Relaxed structures from a DFT study of these cases:
- a 2-atom Mn cluster on monolayer WSe2
- a single Mn adatom on monolayer WSe2
- a 3-atom Mn cluster on monolayer WSe2
- a 4-atom Mn cluster on monolayer WSe2
- a 5-atom Mn cluster on monolayer WSe2
- a 6-atom Mn cluster on monolayer WSe2

They can include metastable forms and reference structures, such as a clean host or a free molecule. Learned potentials proposed many of the starting structures, and made any amorphous part.

A slab (Mn3Se32W16, net moment 15 μB), relaxed in r2SCAN+rVV10:
51
Lattice="13.1976 0 0 6.5988 11.4295 0 0 0 21.8" pbc="T T F"
Se 11.552 0.949 2.009
Se 1.641 0.959 1.983
Se 4.956 0.96 1.984
Se 8.245 0.95 2.008
Se 3.3 3.81 1.997
Se 6.596 3.812 2.001
Se 9.898 3.815 2.009
Se 13.198 3.81 2.002
Se 4.95 6.668 1.997
Se 8.247 6.658 1.985
Se 11.55 6.657 1.983
Se 14.848 6.667 1.997
Se 6.59 9.528 1.985
Se 9.897 9.524 2.01
Se 13.207 9.527 1.984
Se 16.498 9.521 2.001
W 3.298 0.044 3.643
W 11.585 8.549 3.644
W 8.211 8.55 3.645
W 1.654 2.857 3.662
W 4.946 2.857 3.664
W 8.242 2.861 3.669
W 11.553 2.86 3.67
W 3.301 5.715 3.663
W 6.598 5.718 3.664
W 9.899 5.737 3.663
W 13.199 5.718 3.662
W 4.951 8.57 3.664
W 14.846 8.57 3.663
W 6.619 11.42 3.663
W 13.179 11.419 3.661
W 16.497 11.422 3.67
Se 8.242 0.949 5.327
Se 11.553 0.949 5.329
Se 1.655 0.956 5.35
Se 4.944 0.954 5.348
Se 3.299 3.814 5.333
Se 6.594 3.812 5.332
Se 9.897 3.816 5.329
Se 13.202 3.812 5.331
Se 4.945 6.665 5.334
Se 8.244 6.67 5.35
Se 11.554 6.67 5.35
Se 14.851 6.665 5.333
Se 6.599 9.52 5.35
Se 9.899 9.525 5.326
Se 13.197 9.52 5.348
Se 16.497 9.519 5.332
Mn 8.492 8.713 7.447
Mn 11.301 8.716 7.447
Mn 9.899 11.144 7.447

A slab (Mn3Se32W16, net moment 3 μB), relaxed in r2SCAN+rVV10:
51
Lattice="13.1976 0 0 6.5988 11.4295 0 0 0 21.8" pbc="T T F"
Se 1.647 0.943 1.999
Se 4.952 0.943 1.999
Se 8.239 0.959 1.976
Se 11.558 0.959 1.976
Se 3.299 3.814 1.988
Se 6.598 3.816 1.988
Se 9.898 3.817 1.982
Se 13.198 3.816 1.988
Se 4.959 6.667 1.987
Se 8.248 6.673 1.996
Se 11.548 6.673 1.996
Se 14.837 6.667 1.988
Se 6.586 9.515 2.017
Se 9.898 9.514 2.007
Se 13.21 9.515 2.018
Se 16.497 9.52 2.029
W 9.898 0.052 3.645
W 8.251 2.86 3.648
W 11.546 2.86 3.648
W 16.497 5.732 3.641
W 6.615 0.011 3.665
W 13.181 0.011 3.664
W 4.952 2.857 3.653
W 14.844 2.857 3.653
W 6.607 5.715 3.662
W 9.898 5.713 3.659
W 13.189 5.714 3.662
W 4.951 8.536 3.673
W 14.845 8.537 3.673
W 8.251 8.56 3.674
W 11.546 8.56 3.674
W 9.898 11.423 3.667
Se 1.649 0.958 5.324
Se 4.95 0.958 5.324
Se 8.251 0.977 5.331
Se 11.546 0.977 5.33
Se 3.299 3.812 5.308
Se 6.605 3.802 5.319
Se 9.898 3.809 5.318
Se 13.192 3.802 5.319
Se 8.254 6.656 5.336
Se 11.542 6.655 5.336
Se 6.608 9.533 5.345
Se 9.898 9.523 5.338
Se 13.189 9.532 5.346
Se 4.949 6.603 5.364
Se 14.847 6.602 5.365
Se 16.497 9.629 5.405
Mn 15.051 8.511 7.046
Mn 17.942 8.51 7.046
Mn 16.498 7.765 9.031

A slab (Mn3Se32W16, net moment 13 μB), relaxed in PBEsol:
51
Lattice="13.0828 0 0 6.5414 11.33 0 0 0 21.6103" pbc="T T F"
Se 1.612 0.961 1.927
Se 4.929 0.962 1.927
Se 8.174 6.581 1.927
Se 11.45 6.581 1.927
Se 9.812 9.442 1.948
Se 6.516 9.454 1.927
Se 13.109 9.453 1.927
Se 8.174 0.942 1.981
Se 11.451 0.942 1.982
Se 3.271 3.78 1.966
Se 6.532 3.781 1.973
Se 9.812 3.78 1.982
Se 13.091 3.782 1.973
Se 4.903 6.607 1.965
Se 14.721 6.608 1.966
Se 16.353 9.431 1.973
W 3.271 0.084 3.579
W 1.647 2.824 3.637
W 4.895 2.824 3.638
W 8.165 2.839 3.645
W 11.459 2.839 3.646
W 3.271 5.665 3.643
W 6.543 5.679 3.637
W 9.812 5.7 3.637
W 13.081 5.679 3.637
W 4.919 8.492 3.637
W 8.104 8.456 3.58
W 11.52 8.456 3.579
W 14.705 8.492 3.638
W 6.572 11.312 3.637
W 13.052 11.312 3.636
W 16.353 11.317 3.646
Se 9.812 9.442 5.116
Se 8.168 0.939 5.304
Se 11.456 0.939 5.304
Se 3.27 3.777 5.32
Se 6.529 3.784 5.313
Se 9.812 3.787 5.304
Se 13.096 3.784 5.312
Se 4.906 6.609 5.319
Se 14.718 6.609 5.32
Se 16.354 9.427 5.313
Se 1.641 0.933 5.355
Se 4.901 0.932 5.355
Se 8.184 6.619 5.355
Se 11.44 6.619 5.355
Se 6.554 9.443 5.355
Se 13.07 9.443 5.355
Mn 8.495 8.681 7.019
Mn 11.129 8.68 7.02
Mn 9.811 10.963 7.021

A slab (Mn3Se32W16, net moment 15 μB), relaxed in rev-vdW-DF2:
51
Lattice="13.2181 0 0 6.609 11.4472 0 0 0 21.8338" pbc="T T F"
Se 1.643 0.962 1.968
Se 4.966 0.962 1.968
Se 8.257 0.952 2.001
Se 11.57 0.951 2.001
Se 3.305 3.814 1.989
Se 6.604 3.819 1.995
Se 9.913 3.82 2.001
Se 13.222 3.818 1.995
Se 4.959 6.679 1.989
Se 8.259 6.665 1.969
Se 11.568 6.665 1.968
Se 14.869 6.678 1.989
Se 6.597 9.543 1.969
Se 9.913 9.539 1.997
Se 13.23 9.543 1.968
Se 16.523 9.534 1.995
W 3.304 0.053 3.644
W 8.215 8.559 3.644
W 11.612 8.559 3.644
W 1.657 2.859 3.672
W 4.952 2.859 3.672
W 8.254 2.866 3.677
W 11.573 2.866 3.677
W 3.305 5.724 3.667
W 6.609 5.729 3.672
W 9.914 5.749 3.667
W 13.218 5.729 3.672
W 4.962 8.583 3.672
W 14.865 8.583 3.671
W 6.631 11.434 3.667
W 13.196 11.434 3.667
W 16.522 11.439 3.677
Se 8.254 0.95 5.35
Se 11.573 0.95 5.35
Se 9.913 3.824 5.35
Se 9.914 9.539 5.304
Se 1.659 0.953 5.378
Se 4.95 0.953 5.377
Se 3.305 3.822 5.356
Se 6.603 3.819 5.355
Se 13.223 3.819 5.355
Se 4.952 6.674 5.357
Se 8.259 6.683 5.378
Se 11.568 6.683 5.378
Se 14.876 6.675 5.356
Se 6.613 9.535 5.378
Se 13.214 9.534 5.377
Se 16.522 9.533 5.355
Mn 8.537 8.745 7.441
Mn 11.288 8.745 7.441
Mn 9.913 11.127 7.441

A slab (Mn3Se32W16, net moment 3 μB), relaxed in PBEsol:
51
Lattice="13.0828 0 0 6.5414 11.33 0 0 0 21.6103" pbc="T T F"
Se 8.152 0.954 1.913
Se 11.472 0.954 1.914
Se 3.271 3.777 1.936
Se 6.536 3.794 1.936
Se 9.812 3.795 1.93
Se 13.088 3.794 1.936
Se 1.633 0.923 1.955
Se 4.908 0.923 1.955
Se 4.912 6.622 1.96
Se 8.175 6.622 1.961
Se 11.449 6.622 1.961
Se 14.713 6.622 1.96
Se 6.522 9.421 1.988
Se 9.812 9.421 1.984
Se 13.102 9.421 1.988
Se 16.354 9.422 2.012
W 6.563 0.002 3.629
W 13.061 0.001 3.63
W 9.812 0.079 3.58
W 4.911 2.828 3.608
W 8.175 2.839 3.596
W 11.449 2.839 3.596
W 14.713 2.828 3.608
W 6.549 5.668 3.632
W 9.812 5.666 3.628
W 13.075 5.668 3.632
W 16.353 5.67 3.605
W 9.812 11.32 3.637
W 4.921 8.463 3.674
W 8.167 8.483 3.659
W 11.457 8.483 3.659
W 14.703 8.464 3.674
Se 1.63 0.951 5.293
Se 4.912 0.951 5.293
Se 8.181 0.98 5.29
Se 11.443 0.98 5.29
Se 3.271 3.757 5.272
Se 6.549 3.761 5.284
Se 9.812 3.77 5.278
Se 13.075 3.761 5.284
Se 8.18 6.591 5.322
Se 11.444 6.591 5.321
Se 9.812 9.44 5.32
Se 16.354 9.623 5.343
Se 4.897 6.509 5.357
Se 14.727 6.509 5.356
Se 6.556 9.459 5.369
Se 13.068 9.459 5.368
Mn 14.958 8.435 6.754
Mn 17.749 8.435 6.754
Mn 16.353 8.06 8.611

A slab (Mn3Se32W16, net moment 3 μB), relaxed in rev-vdW-DF2:
51
Lattice="13.2181 0 0 6.609 11.4472 0 0 0 21.8338" pbc="T T F"
Se 1.651 0.938 1.99
Se 4.958 0.937 1.991
Se 8.241 0.964 1.954
Se 11.586 0.963 1.953
Se 3.304 3.811 1.97
Se 6.605 3.826 1.971
Se 9.913 3.829 1.968
Se 13.223 3.827 1.971
Se 4.965 6.685 1.981
Se 8.261 6.688 1.989
Se 11.566 6.687 1.989
Se 14.862 6.685 1.981
Se 6.598 9.527 2.008
Se 9.913 9.525 2.009
Se 13.23 9.527 2.008
Se 16.522 9.529 2.028
W 9.913 0.067 3.629
W 8.26 2.867 3.644
W 11.567 2.867 3.644
W 16.523 5.729 3.639
W 6.629 0.001 3.67
W 13.198 0.001 3.67
W 4.961 2.86 3.655
W 14.866 2.86 3.655
W 6.618 5.724 3.667
W 9.914 5.724 3.667
W 13.209 5.724 3.667
W 4.972 8.557 3.691
W 8.254 8.573 3.691
W 11.573 8.573 3.691
W 14.855 8.557 3.692
W 9.913 11.438 3.679
Se 1.646 0.959 5.346
Se 4.963 0.959 5.346
Se 8.266 0.983 5.344
Se 11.561 0.983 5.344
Se 3.305 3.807 5.325
Se 6.616 3.806 5.337
Se 9.914 3.811 5.332
Se 13.211 3.806 5.337
Se 4.948 6.597 5.387
Se 14.879 6.597 5.387
Se 8.263 6.663 5.364
Se 11.564 6.663 5.364
Se 6.62 9.55 5.401
Se 9.914 9.535 5.365
Se 13.206 9.55 5.401
Se 16.523 9.678 5.384
Mn 15.125 8.514 6.906
Mn 17.917 8.513 6.91
Mn 16.515 7.969 8.794

A slab (Mn4Se32W16, net moment 20 μB), relaxed in r2SCAN+rVV10:
52
Lattice="13.1976 0 0 6.5988 11.4295 0 0 0 21.8" pbc="T T F"
Se 4.948 0.95 1.997
Se 1.649 0.958 2.01
Se 8.248 0.953 2.001
Se 11.555 0.957 2.015
Se 3.293 3.812 2.003
Se 6.595 3.809 1.995
Se 9.895 3.794 1.968
Se 13.201 3.803 1.996
Se 4.945 6.669 2.002
Se 8.243 6.67 1.99
Se 11.56 6.663 2
Se 14.856 6.67 1.988
Se 6.598 9.527 1.999
Se 9.898 9.531 1.993
Se 13.21 9.532 1.977
Se 16.497 9.522 2.013
W 9.889 5.679 3.628
W 11.566 8.593 3.637
W 3.298 0.009 3.666
W 9.891 0.004 3.668
W 4.947 2.853 3.66
W 8.25 2.863 3.659
W 11.529 2.884 3.661
W 14.845 2.861 3.675
W 6.587 5.71 3.66
W 13.229 5.7 3.652
W 16.493 5.712 3.668
W 4.957 8.567 3.673
W 8.246 8.576 3.654
W 14.823 8.566 3.66
W 6.608 11.422 3.675
W 13.193 11.427 3.661
Se 1.652 0.954 5.341
Se 4.951 0.957 5.331
Se 8.244 0.957 5.327
Se 11.546 0.962 5.326
Se 3.305 3.808 5.338
Se 6.595 3.806 5.324
Se 9.887 3.824 5.349
Se 4.951 6.663 5.335
Se 8.256 6.65 5.324
Se 11.532 6.671 5.336
Se 6.614 9.514 5.348
Se 9.918 9.525 5.339
Se 16.492 9.524 5.325
Se 13.193 3.808 5.355
Se 14.856 6.672 5.354
Se 13.186 9.525 5.35
Mn 13.134 5.788 7.272
Mn 11.729 8.141 7.565
Mn 8.894 8.151 7.611
Mn 10.414 5.804 7.686

A slab (Mn4Se32W16, net moment 20 μB), relaxed in r2SCAN+rVV10:
52
Lattice="13.1976 0 0 6.5988 11.4295 0 0 0 21.8" pbc="T T F"
Se 1.651 0.954 2.003
Se 4.948 0.951 1.996
Se 8.247 0.954 2.003
Se 11.55 0.957 2.015
Se 3.297 3.81 1.996
Se 6.6 3.81 1.994
Se 9.898 3.804 1.991
Se 13.201 3.804 1.991
Se 4.949 6.666 2.003
Se 8.243 6.67 1.991
Se 11.549 6.668 1.978
Se 14.854 6.671 1.99
Se 6.604 9.524 2.015
Se 9.894 9.53 1.991
Se 13.204 9.528 1.99
Se 16.494 9.523 2.015
W 9.884 5.707 3.639
W 13.21 5.707 3.639
W 11.547 8.587 3.639
W 0.006 0.004 3.675
W 3.301 0.004 3.663
W 6.591 0.003 3.661
W 9.892 0.003 3.673
W 1.654 2.857 3.664
W 4.948 2.857 3.657
W 8.242 2.861 3.662
W 11.549 2.874 3.669
W 3.298 5.707 3.661
W 6.598 5.707 3.661
W 4.949 8.566 3.673
W 8.263 8.564 3.669
W 14.831 8.563 3.67
Se 1.655 0.955 5.337
Se 4.947 0.962 5.33
Se 8.241 0.957 5.33
Se 11.548 0.959 5.333
Se 3.307 3.804 5.33
Se 6.591 3.806 5.329
Se 9.893 3.82 5.346
Se 13.204 3.821 5.348
Se 4.949 6.658 5.33
Se 8.255 6.657 5.346
Se 11.549 6.668 5.304
Se 14.842 6.655 5.346
Se 6.604 9.522 5.333
Se 9.911 9.525 5.348
Se 13.185 9.526 5.347
Se 16.493 9.522 5.332
Mn 10.134 5.854 7.537
Mn 12.951 5.858 7.544
Mn 11.547 8.291 7.532
Mn 11.538 6.674 9.643

A slab (Mn4Se32W16, net moment 20 μB), relaxed in r2SCAN+rVV10:
52
Lattice="13.1976 0 0 6.5988 11.4295 0 0 0 21.8" pbc="T T F"
Se 8.248 0.947 1.994
Se 11.551 0.948 1.994
Se 1.648 0.952 1.997
Se 4.95 0.952 1.995
Se 3.3 3.805 2.004
Se 6.596 3.81 1.995
Se 9.899 3.809 1.981
Se 13.201 3.811 1.993
Se 4.956 6.666 2.013
Se 8.243 6.675 1.987
Se 11.555 6.674 1.986
Se 14.844 6.665 2.012
Se 6.602 9.527 2.001
Se 9.897 9.523 1.996
Se 13.195 9.528 2.001
Se 16.499 9.532 2.012
W 8.239 2.849 3.645
W 11.557 2.849 3.644
W 9.897 5.735 3.634
W 6.589 0.002 3.662
W 9.899 0.016 3.67
W 1.648 2.848 3.662
W 4.949 2.848 3.663
W 3.299 5.708 3.67
W 6.615 5.709 3.669
W 13.181 5.708 3.667
W 4.956 8.576 3.671
W 8.25 8.575 3.663
W 11.541 8.574 3.66
W 14.841 8.576 3.67
W 6.605 11.428 3.664
W 9.897 11.428 3.658
Se 1.658 0.946 5.331
Se 4.941 0.947 5.332
Se 3.299 3.803 5.329
Se 6.603 3.8 5.347
Se 9.9 3.825 5.316
Se 13.194 3.8 5.346
Se 4.954 6.665 5.33
Se 8.262 6.667 5.344
Se 11.535 6.667 5.341
Se 14.843 6.665 5.329
Se 6.604 9.525 5.336
Se 9.897 9.532 5.328
Se 13.19 9.526 5.329
Se 16.497 9.527 5.331
Se 8.243 0.958 5.351
Se 11.554 0.959 5.352
Mn 8.461 2.833 7.461
Mn 11.312 2.839 7.464
Mn 9.887 5.262 7.619
Mn 9.883 3.484 9.606

A slab (Mn4Se32W16, net moment 20 μB), relaxed in r2SCAN+rVV10:
52
Lattice="13.1976 0 0 6.5988 11.4295 0 0 0 21.8" pbc="T T F"
Se 1.652 0.956 1.996
Se 4.951 0.956 2.006
Se 8.247 0.954 1.996
Se 11.546 0.953 1.992
Se 3.3 3.811 1.997
Se 6.601 3.812 1.997
Se 9.899 3.812 1.997
Se 13.198 3.812 1.996
Se 4.95 6.66 1.988
Se 8.246 6.663 2.004
Se 11.548 6.662 2.008
Se 14.851 6.664 2.005
Se 6.605 9.528 1.989
Se 9.897 9.523 2.009
Se 13.201 9.524 2.009
Se 16.492 9.529 1.989
W 18.145 8.585 3.639
W 3.296 0.004 3.667
W 6.603 0.003 3.669
W 9.897 0.004 3.657
W 13.195 0.005 3.656
W 4.95 2.867 3.664
W 8.256 2.855 3.659
W 11.548 2.854 3.657
W 14.839 2.858 3.659
W 3.302 5.706 3.66
W 6.595 5.706 3.659
W 9.896 5.705 3.668
W 13.197 5.705 3.668
W 8.237 8.572 3.666
W 11.548 8.568 3.671
W 14.858 8.574 3.667
Se 1.643 0.954 5.326
Se 4.949 0.954 5.33
Se 8.255 0.952 5.331
Se 11.547 0.954 5.322
Se 3.297 3.801 5.35
Se 6.604 3.799 5.35
Se 9.905 3.799 5.331
Se 13.192 3.801 5.332
Se 4.949 6.69 5.327
Se 8.246 6.666 5.347
Se 11.548 6.663 5.332
Se 14.85 6.666 5.346
Se 6.589 9.534 5.326
Se 9.895 9.526 5.329
Se 13.201 9.525 5.331
Se 16.506 9.533 5.329
Mn 3.536 5.658 7.422
Mn 6.363 5.657 7.419
Mn 4.953 7.252 9.16
Mn 4.951 4.572 9.469

A slab (Mn4Se32W16), relaxed in r2SCAN+rVV10:
52
Lattice="13.1976 0 0 6.5988 11.4295 0 0 0 21.8" pbc="T T F"
Se 4.992 0.951 1.822
Se 1.674 0.942 2.045
Se 8.233 0.935 2.028
Se 11.536 0.964 1.981
Se 3.331 3.799 2.029
Se 6.568 3.795 2.036
Se 9.902 3.803 2.012
Se 13.209 3.802 2.007
Se 4.945 6.666 1.98
Se 8.256 6.654 1.974
Se 11.548 6.669 1.993
Se 14.836 6.668 1.981
Se 6.581 9.511 1.974
Se 13.196 9.549 2.007
Se 16.488 9.53 1.983
Se 9.886 9.564 2.031
W 3.507 0.124 3.649
W 8.194 8.532 3.648
W 18.126 8.563 3.645
W 19.731 11.392 3.642
W 6.491 0.049 3.674
W 4.938 2.669 3.667
W 11.559 2.844 3.675
W 8.252 2.851 3.671
W 14.852 2.887 3.679
W 9.901 5.721 3.668
W 13.202 5.722 3.664
W 6.597 5.755 3.662
W 16.491 5.766 3.657
W 11.564 8.565 3.654
W 14.859 8.569 3.658
W 16.519 11.414 3.671
Se 1.652 0.908 5.291
Se 8.236 0.938 5.319
Se 3.359 3.849 5.329
Se 6.573 3.799 5.296
Se 9.893 3.808 5.332
Se 4.944 6.681 5.331
Se 11.549 6.679 5.33
Se 14.841 6.678 5.339
Se 6.566 9.507 5.32
Se 13.201 9.53 5.32
Se 16.49 9.515 5.332
Se 9.898 9.559 5.273
Se 11.556 0.947 5.364
Se 13.184 3.835 5.355
Se 8.252 6.664 5.353
Se 4.956 0.948 5.555
Mn 1.784 2.93 7.125
Mn 8.245 9.709 7.444
Mn 3.12 0.569 7.58
Mn 0.497 0.685 7.746

A slab (Mn4Se32W16, net moment 10 μB), relaxed in r2SCAN+rVV10:
52
Lattice="13.1976 0 0 6.5988 11.4295 0 0 0 21.8" pbc="T T F"
Se 11.548 6.667 1.918
Se 1.652 0.954 2.003
Se 4.949 0.958 1.995
Se 8.247 0.954 2.003
Se 11.548 0.958 2.011
Se 3.305 3.807 1.995
Se 6.594 3.807 1.995
Se 9.893 3.805 1.995
Se 13.202 3.804 1.995
Se 4.949 6.665 2.003
Se 8.242 6.666 1.995
Se 14.854 6.666 1.995
Se 6.604 9.522 2.011
Se 9.896 9.531 1.995
Se 13.2 9.531 1.995
Se 16.492 9.522 2.011
W 9.929 5.732 3.628
W 13.167 5.732 3.628
W 11.548 8.537 3.628
W 0.003 0.002 3.674
W 3.31 0.017 3.666
W 6.588 0.017 3.666
W 9.895 0.002 3.674
W 1.67 2.858 3.666
W 4.949 2.857 3.667
W 8.228 2.858 3.666
W 11.548 2.871 3.668
W 3.309 5.697 3.666
W 6.589 5.697 3.666
W 4.949 8.568 3.674
W 8.261 8.565 3.668
W 14.835 8.565 3.668
Se 1.654 0.955 5.337
Se 4.949 0.963 5.341
Se 8.244 0.955 5.337
Se 11.548 0.959 5.334
Se 3.309 3.804 5.341
Se 6.589 3.804 5.341
Se 9.894 3.82 5.34
Se 13.202 3.82 5.34
Se 4.949 6.662 5.337
Se 8.255 6.659 5.341
Se 11.548 6.667 5.344
Se 14.841 6.658 5.34
Se 6.604 9.521 5.334
Se 9.909 9.524 5.34
Se 13.187 9.523 5.34
Se 16.491 9.521 5.334
Mn 10.1 5.833 7.362
Mn 12.993 5.833 7.364
Mn 11.547 8.339 7.361
Mn 11.544 6.67 9.418

A slab (Mn4Se32W16, net moment 8 μB), relaxed in r2SCAN+rVV10:
52
Lattice="13.1976 0 0 6.5988 11.4295 0 0 0 21.8" pbc="T T F"
Se 9.9 9.464 1.917
Se 8.24 0.945 2.002
Se 1.685 0.957 2.039
Se 4.929 0.965 2.025
Se 11.544 0.952 1.99
Se 3.311 3.843 1.982
Se 6.604 3.809 1.988
Se 9.899 3.801 2.011
Se 13.176 3.823 1.961
Se 4.947 6.679 2
Se 8.244 6.668 2.015
Se 11.553 6.67 2.006
Se 14.843 6.677 1.994
Se 6.606 9.515 1.994
Se 13.188 9.525 2
Se 16.495 9.528 2.001
W 14.835 2.97 3.636
W 9.939 11.257 3.647
W 19.765 11.407 3.644
W 8.237 2.849 3.67
W 4.947 2.918 3.667
W 11.572 2.852 3.662
W 6.585 5.7 3.668
W 9.905 5.711 3.667
W 13.204 5.703 3.662
W 16.491 5.733 3.665
W 8.285 8.6 3.664
W 11.518 8.585 3.667
W 14.842 8.575 3.665
W 18.143 8.576 3.667
W 13.198 11.421 3.668
W 16.495 11.427 3.668
Se 1.69 0.975 5.229
Se 8.241 0.945 5.335
Se 4.942 0.968 5.325
Se 3.304 3.842 5.349
Se 9.9 3.803 5.322
Se 4.946 6.676 5.334
Se 8.245 6.664 5.318
Se 11.555 6.666 5.324
Se 14.841 6.681 5.334
Se 6.603 9.51 5.349
Se 13.195 9.52 5.334
Se 16.489 9.524 5.334
Se 11.541 0.954 5.35
Se 6.608 3.813 5.35
Se 13.182 3.825 5.368
Se 9.905 9.454 5.435
Mn 0.24 0.095 7.191
Mn 3.137 0.115 7.208
Mn 1.623 2.573 7.306
Mn 1.656 0.796 9.278

A slab (Mn4Se32W16), relaxed in PBEsol:
52
Lattice="13.0828 0 0 6.5414 11.33 0 0 0 21.6103" pbc="T T F"
Se 8.187 0.945 1.947
Se 4.935 0.965 1.908
Se 14.722 6.608 1.945
Se 9.804 9.405 1.919
Se 13.086 9.435 1.941
Se 1.629 0.957 1.973
Se 11.45 0.95 1.959
Se 3.262 3.778 1.973
Se 6.535 3.786 1.974
Se 9.808 3.781 1.961
Se 13.081 3.776 1.955
Se 4.896 6.6 1.97
Se 8.167 6.618 1.974
Se 11.451 6.598 1.954
Se 6.533 9.443 1.97
Se 16.356 9.436 1.951
W 6.54 0.003 3.608
W 4.898 2.811 3.634
W 8.176 2.826 3.631
W 11.452 2.838 3.633
W 14.701 2.87 3.647
W 9.813 5.67 3.635
W 13.106 5.67 3.627
W 16.324 5.671 3.642
W 8.176 8.514 3.644
W 11.448 8.493 3.611
W 14.717 8.491 3.624
W 17.977 8.488 3.632
W 9.88 11.301 3.564
W 16.353 11.319 3.622
W 19.601 11.325 3.63
W 6.532 5.672 3.651
Se 1.748 0.904 5.236
Se 4.913 0.926 5.301
Se 8.169 0.932 5.296
Se 11.414 0.977 5.339
Se 6.539 3.767 5.306
Se 9.8 3.783 5.305
Se 4.887 6.608 5.319
Se 8.184 6.618 5.327
Se 11.459 6.617 5.297
Se 14.709 6.619 5.324
Se 13.084 9.446 5.286
Se 16.34 9.44 5.306
Se 9.835 9.458 5.312
Se 3.282 3.78 5.371
Se 13.041 3.8 5.363
Se 6.521 9.423 5.378
Mn 0.186 0.199 6.789
Mn 1.558 2.688 6.861
Mn 8.109 9.534 7.351
Mn 2.12 0.525 8.055

A slab (Mn4Se32W16), relaxed in rev-vdW-DF2:
52
Lattice="13.2181 0 0 6.609 11.4472 0 0 0 21.8338" pbc="T T F"
Se 1.65 0.969 1.993
Se 4.97 0.961 1.97
Se 8.261 0.951 1.994
Se 11.555 0.962 1.982
Se 3.309 3.818 1.993
Se 6.608 3.811 2.003
Se 9.914 3.812 2
Se 13.213 3.821 1.987
Se 4.953 6.67 1.983
Se 8.262 6.673 1.996
Se 11.57 6.673 1.989
Se 14.871 6.686 1.971
Se 6.607 9.526 1.965
Se 9.914 9.522 1.961
Se 13.217 9.544 1.988
Se 16.522 9.543 1.99
W 9.945 11.43 3.635
W 19.804 11.425 3.638
W 6.603 0.004 3.673
W 9.913 0.003 3.675
W 4.951 2.843 3.679
W 8.262 2.852 3.681
W 11.574 2.857 3.677
W 14.864 2.899 3.672
W 6.601 5.724 3.676
W 9.92 5.722 3.676
W 13.243 5.735 3.666
W 16.503 5.739 3.662
W 4.962 8.573 3.659
W 8.258 8.594 3.662
W 11.564 8.585 3.661
W 14.869 8.581 3.668
Se 1.671 0.929 5.315
Se 11.577 6.683 5.349
Se 13.216 9.538 5.349
Se 16.524 9.534 5.346
Se 4.935 0.945 5.371
Se 8.257 0.947 5.364
Se 11.583 0.951 5.369
Se 3.317 3.831 5.386
Se 6.608 3.811 5.357
Se 9.913 3.814 5.359
Se 13.204 3.836 5.392
Se 4.947 6.68 5.354
Se 8.261 6.685 5.353
Se 14.872 6.687 5.366
Se 6.606 9.539 5.371
Se 9.913 9.548 5.356
Mn 1.68 2.874 7.12
Mn 13.513 0.682 7.435
Mn 8.157 9.909 7.613
Mn 2.711 0.677 7.961

A slab (Mn4Se32W16, net moment 8 μB), relaxed in PBEsol:
52
Lattice="13.0828 0 0 6.5414 11.33 0 0 0 21.6103" pbc="T T F"
Se 9.808 3.755 1.933
Se 13.087 3.755 1.932
Se 8.156 6.616 1.932
Se 14.739 6.616 1.932
Se 9.796 9.456 1.933
Se 13.099 9.456 1.933
Se 1.644 0.949 1.967
Se 4.906 0.946 1.957
Se 8.168 0.949 1.968
Se 11.447 0.948 1.974
Se 3.273 3.775 1.957
Se 6.539 3.776 1.957
Se 4.906 6.599 1.967
Se 11.447 6.609 1.973
Se 6.544 9.44 1.974
Se 16.351 9.44 1.974
W 0.01 0.006 3.64
W 9.802 0.006 3.64
W 4.906 2.832 3.634
W 8.173 2.846 3.633
W 14.722 2.845 3.633
W 11.447 2.862 3.633
W 9.733 5.62 3.598
W 13.162 5.619 3.598
W 6.551 5.655 3.633
W 16.344 5.655 3.633
W 4.906 8.486 3.64
W 8.202 8.483 3.633
W 14.693 8.483 3.633
W 11.447 8.588 3.598
W 9.825 11.327 3.633
W 13.069 11.327 3.633
Se 11.448 6.609 5.112
Se 11.447 0.947 5.303
Se 1.647 0.951 5.307
Se 4.906 0.95 5.316
Se 8.164 0.951 5.307
Se 3.276 3.774 5.316
Se 6.536 3.774 5.316
Se 4.906 6.595 5.307
Se 6.544 9.44 5.303
Se 16.351 9.44 5.303
Se 9.818 3.762 5.362
Se 13.077 3.762 5.362
Se 8.167 6.622 5.362
Se 14.728 6.622 5.362
Se 9.796 9.444 5.362
Se 13.099 9.444 5.362
Mn 10.108 5.837 6.926
Mn 12.785 5.837 6.929
Mn 11.447 8.155 6.925
Mn 11.444 6.612 8.791

A slab (Mn4Se32W16, net moment 8 μB), relaxed in rev-vdW-DF2:
52
Lattice="13.2181 0 0 6.609 11.4472 0 0 0 21.8338" pbc="T T F"
Se 1.66 0.958 1.995
Se 4.957 0.956 1.985
Se 8.254 0.958 1.995
Se 11.566 0.96 2.005
Se 3.306 3.814 1.985
Se 6.608 3.815 1.985
Se 9.911 3.798 1.966
Se 13.221 3.797 1.966
Se 4.957 6.67 1.995
Se 8.244 6.685 1.966
Se 11.566 6.678 1.995
Se 14.887 6.685 1.966
Se 6.614 9.536 2.005
Se 13.233 9.55 1.966
Se 16.517 9.536 2.005
Se 9.899 9.55 1.966
W 9.851 5.688 3.637
W 13.281 5.687 3.636
W 11.566 8.657 3.637
W 0.01 0.006 3.678
W 9.904 0.006 3.678
W 4.957 2.862 3.669
W 8.257 2.872 3.669
W 11.566 2.891 3.674
W 14.875 2.872 3.669
W 6.616 5.714 3.669
W 16.516 5.715 3.668
W 4.957 8.574 3.678
W 8.287 8.571 3.674
W 14.845 8.571 3.675
W 9.925 11.446 3.669
W 13.207 11.446 3.668
Se 11.566 6.677 5.215
Se 1.664 0.96 5.353
Se 4.957 0.96 5.359
Se 8.25 0.96 5.353
Se 11.566 0.958 5.35
Se 3.31 3.813 5.359
Se 6.603 3.813 5.36
Se 9.915 3.808 5.397
Se 13.216 3.809 5.396
Se 4.957 6.664 5.353
Se 8.256 6.683 5.397
Se 14.876 6.682 5.396
Se 6.612 9.538 5.351
Se 9.906 9.542 5.397
Se 13.225 9.542 5.397
Se 16.52 9.538 5.351
Mn 10.211 5.896 7.115
Mn 12.919 5.896 7.118
Mn 11.565 8.242 7.115
Mn 11.562 6.68 9.036
